Relaxed structures: Pm-3m MgAg(110) on I4/m CsAgO(110)

9 cells of MgAg(110) on 3 of CsAgO(110), with [1-1-2] along [1-1-1]; the film is strained by +0.0% and −3.9% in the plane and +1.0% along its normal. The learned potential PET-MAD placed the film on the substrate, for up to three pairs of terminations. DFT then relaxed up to 6 Å on each side of the interface, with the rest of the substrate held and the rest of the film rigid, and the same atoms of each slab alone.

The interface (81 Ag, 36 Cs, 45 Mg and 36 O atoms), relaxed in r2SCAN+rVV10:
198
Lattice="-3.0746 7.156 0 -15.3729 -7.156 0 0 0 44.8" pbc="T T F"
Cs -15.369 -4.863 6.564
Cs -12.292 -2.274 6.573
Cs -6.142 -2.274 6.573
Cs -12.295 2.293 6.564
Cs -6.146 2.293 6.564
Cs -3.068 4.882 6.573
O -12.301 -5.094 6.94
O -15.366 -2.047 6.948
O -9.217 -2.047 6.948
Ag -15.369 0.006 6.92
Ag -9.22 0.006 6.92
Ag -3.071 0.006 6.92
O -9.227 2.062 6.94
O -3.077 2.062 6.94
O -6.143 5.109 6.948
Ag -12.296 -5.084 8.981
Ag -15.373 -2.052 8.992
Ag -9.224 -2.052 8.992
Ag -9.222 2.072 8.981
Ag -3.073 2.072 8.981
Ag -6.15 5.104 8.992
O -12.298 -5.102 11.027
O -15.373 -2.039 11.042
O -9.224 -2.039 11.042
Ag -15.373 0.007 11.038
Ag -9.224 0.007 11.038
Ag -3.075 0.007 11.038
O -9.224 2.054 11.027
O -3.075 2.054 11.027
O -6.149 5.117 11.042
Cs -15.373 -4.988 11.147
Cs -12.298 2.168 11.147
Cs -6.149 2.168 11.147
Cs -12.298 -2.159 11.155
Cs -6.149 -2.159 11.155
Cs -3.075 4.997 11.155
Cs -12.298 -4.997 13.976
Cs -15.373 -2.168 13.985
Cs -9.224 -2.168 13.985
Cs -9.224 2.159 13.976
Cs -3.075 2.159 13.976
Cs -6.149 4.988 13.985
O -15.373 -5.117 14.09
O -12.298 -2.054 14.105
O -6.149 -2.054 14.105
Ag -12.298 -0.007 14.094
Ag -6.149 -0.007 14.094
O -12.298 2.039 14.09
O -6.149 2.039 14.09
O -3.075 5.102 14.105
Ag -3.075 7.149 14.094
Ag -15.373 -5.106 16.136
Ag -12.298 2.05 16.136
Ag -6.149 2.05 16.136
Ag -12.298 -2.05 16.151
Ag -6.149 -2.05 16.151
Ag -3.075 5.106 16.151
Ag -15.373 -7.149 18.194
O -15.373 -5.102 18.183
O -12.298 -2.039 18.198
O -6.149 -2.039 18.198
Ag -12.298 0.007 18.194
Ag -6.149 0.007 18.194
O -12.298 2.054 18.183
O -6.149 2.054 18.183
O -3.075 5.117 18.198
Cs -12.298 -4.988 18.303
Cs -15.373 -2.159 18.311
Cs -9.224 -2.159 18.311
Cs -9.224 2.168 18.303
Cs -3.075 2.168 18.303
Cs -6.149 4.997 18.311
Cs -15.373 -4.997 21.132
Cs -12.298 -2.168 21.141
Cs -6.149 -2.168 21.141
Ag -3.074 -0.003 21.085
O -3.067 2.038 21.144
Cs -12.298 2.159 21.132
Cs -6.149 2.159 21.132
Cs -3.075 4.988 21.141
O -6.158 5.111 21.154
O -12.296 -5.066 21.351
O -9.224 -2.111 21.409
O -15.343 -1.997 21.357
Ag -9.238 -0.071 21.378
Ag -15.356 0.048 21.356
O -9.251 1.974 21.36
Ag -3.129 1.85 23.208
Ag -6.111 5.304 23.218
Ag -12.311 -4.984 23.395
Ag -15.411 -1.939 23.399
Ag -9.206 1.903 23.404
Ag -9.261 -2.183 23.457
O -3.156 1.85 25.207
Cs -12.272 1.905 25.22
O -6.104 5.3 25.219
Cs -15.684 -5.098 25.273
Cs -5.868 -2.089 25.277
Cs -12.363 -1.919 25.267
Cs -6.042 2.352 25.331
Cs -3.213 4.784 25.357
O -12.298 -4.819 25.462
O -9.34 -2.379 25.532
O -15.45 -1.911 25.454
Ag -15.514 0.212 25.469
O -9.195 1.864 25.455
Ag -9.092 -0.262 25.565
Ag -3.089 -0.001 26.537
Mg -12.306 -4.833 27.419
Mg -15.349 -1.736 27.395
Mg -9.274 1.756 27.392
Mg -9.325 -2.426 27.499
Ag -7.923 -0.344 28.644
Ag -13.491 0.362 28.671
Mg -5.292 0.461 28.686
Ag -6.604 5.5 28.748
Mg -3.964 6.705 28.736
Ag -13.25 -2.617 28.818
Ag -16.562 0.312 28.838
Ag -2.68 1.649 28.759
Ag -11.395 2.533 28.813
Mg -15.36 -4.516 28.867
Mg -6.27 -2.661 28.869
Mg -4.654 3.572 28.9
Ag -7.214 2.539 28.956
Ag -2.071 4.623 28.97
Ag -10.729 -0.344 29.091
Ag -10.861 -3.822 29.621
Mg -8.81 -2.208 30.825
Mg -13.215 -4.778 31.02
Ag -15.155 -2.748 31.109
Mg -12.347 -1.64 31.133
Ag -6.02 -1.059 31.123
Mg -3.246 0.024 31.095
Mg -8.011 0.893 31.098
Ag -0.57 1.17 31.142
Mg -17.205 -0.87 31.215
Ag -14.621 0.19 31.178
Mg -12.161 1.528 31.163
Ag -5.24 1.957 31.167
Ag -9.768 3.012 31.213
Mg -2.504 3.121 31.197
Mg -7.08 4.101 31.182
Ag -4.417 5.188 31.166
Ag -13.816 -6.355 33.506
Mg -11.253 -5.162 33.506
Mg -15.694 -4.367 33.506
Ag -8.691 -3.969 33.506
Ag -13.132 -3.174 33.506
Mg -6.129 -2.777 33.506
Mg -10.57 -1.981 33.506
Ag -3.567 -1.584 33.506
Mg -15.011 -1.186 33.506
Ag -8.008 -0.789 33.506
Mg -1.005 -0.391 33.506
Ag -12.449 0.006 33.506
Mg -5.446 0.404 33.506
Mg -9.887 1.199 33.506
Ag -2.884 1.597 33.506
Ag -7.325 2.392 33.506
Mg -4.763 3.584 33.506
Ag -2.2 4.777 33.506
Mg -13.474 -4.765 35.779
Mg -8.35 -2.38 35.779
Mg -12.791 -1.585 35.779
Mg -17.232 -0.79 35.779
Mg -3.225 0.006 35.779
Mg -7.666 0.801 35.779
Mg -12.107 1.596 35.779
Mg -2.542 3.186 35.779
Mg -6.983 3.981 35.779
Ag -10.912 -3.572 35.89
Ag -15.353 -2.777 35.89
Ag -5.788 -1.186 35.89
Ag -10.229 -0.391 35.89
Ag -14.67 0.404 35.89
Ag -0.664 1.199 35.89
Ag -5.105 1.994 35.89
Ag -9.546 2.789 35.89
Ag -4.422 5.174 35.89
Ag -13.822 -6.354 38.012
Ag -8.697 -3.968 38.012
Ag -13.139 -3.173 38.012
Ag -3.573 -1.583 38.012
Ag -8.014 -0.788 38.012
Ag -12.455 0.007 38.012
Ag -2.89 1.598 38.012
Ag -7.331 2.393 38.012
Ag -2.207 4.778 38.012
Mg -11.261 -5.161 38.309
Mg -15.702 -4.366 38.309
Mg -6.136 -2.776 38.309
Mg -10.577 -1.98 38.309
Mg -15.018 -1.185 38.309
Mg -1.012 -0.39 38.309
Mg -5.453 0.405 38.309
Mg -9.894 1.2 38.309
Mg -4.77 3.585 38.309

The strained slab of Pm-3m MgAg(110) alone (45 Ag and 45 Mg atoms), relaxed in r2SCAN+rVV10:
90
Lattice="-3.0746 7.156 0 -15.3729 -7.156 0 0 0 23.04" pbc="T T F"
Mg -11.269 -5.169 6.644
Mg -15.71 -4.374 6.644
Mg -6.145 -2.784 6.644
Mg -10.586 -1.989 6.644
Mg -15.027 -1.194 6.644
Mg -1.02 -0.398 6.644
Mg -5.462 0.397 6.644
Mg -9.902 1.192 6.644
Mg -4.778 3.577 6.644
Ag -13.831 -6.362 6.963
Ag -8.707 -3.976 6.963
Ag -13.148 -3.181 6.963
Ag -3.583 -1.591 6.963
Ag -8.024 -0.796 6.963
Ag -12.465 -0.001 6.963
Ag -2.899 1.589 6.963
Ag -7.34 2.384 6.963
Ag -2.216 4.77 6.963
Ag -10.923 -3.58 9.1
Ag -15.364 -2.785 9.1
Ag -5.799 -1.195 9.1
Ag -10.24 -0.4 9.1
Ag -14.681 0.395 9.1
Ag -0.674 1.19 9.1
Ag -5.116 1.986 9.1
Ag -9.557 2.781 9.1
Ag -4.432 5.166 9.1
Mg -13.485 -4.773 9.21
Mg -8.361 -2.388 9.21
Mg -12.802 -1.593 9.21
Mg -17.243 -0.797 9.21
Mg -3.236 -0.002 9.21
Mg -7.677 0.793 9.21
Mg -12.119 1.588 9.21
Mg -2.553 3.178 9.21
Mg -6.994 3.973 9.21
Ag -13.826 -6.363 11.521
Mg -11.264 -5.17 11.521
Mg -15.704 -4.375 11.521
Ag -8.701 -3.978 11.521
Ag -13.142 -3.183 11.521
Mg -6.139 -2.785 11.521
Mg -10.58 -1.99 11.521
Ag -3.577 -1.592 11.521
Mg -15.021 -1.195 11.521
Ag -8.018 -0.797 11.521
Mg -1.015 -0.4 11.521
Ag -12.459 -0.002 11.521
Mg -5.456 0.395 11.521
Mg -9.897 1.19 11.521
Ag -2.894 1.588 11.521
Ag -7.335 2.383 11.521
Mg -4.773 3.576 11.521
Ag -2.211 4.769 11.521
Mg -13.484 -4.774 13.795
Mg -8.36 -2.388 13.795
Mg -12.801 -1.593 13.795
Mg -17.242 -0.798 13.795
Mg -3.235 -0.003 13.795
Mg -7.676 0.792 13.795
Mg -12.118 1.587 13.795
Mg -2.552 3.177 13.795
Mg -6.993 3.973 13.795
Ag -10.923 -3.58 13.905
Ag -15.364 -2.785 13.905
Ag -5.798 -1.195 13.905
Ag -10.239 -0.4 13.905
Ag -14.68 0.395 13.905
Ag -0.674 1.19 13.905
Ag -5.115 1.986 13.905
Ag -9.556 2.781 13.905
Ag -4.432 5.166 13.905
Ag -13.832 -6.362 16.028
Ag -8.707 -3.977 16.028
Ag -13.149 -3.182 16.028
Ag -3.583 -1.591 16.028
Ag -8.024 -0.796 16.028
Ag -12.465 -0.001 16.028
Ag -2.9 1.589 16.028
Ag -7.341 2.384 16.028
Ag -2.217 4.77 16.028
Mg -11.271 -5.169 16.324
Mg -15.712 -4.374 16.324
Mg -6.146 -2.784 16.324
Mg -10.587 -1.989 16.324
Mg -15.028 -1.194 16.324
Mg -1.022 -0.399 16.324
Mg -5.463 0.396 16.324
Mg -9.904 1.191 16.324
Mg -4.78 3.577 16.324
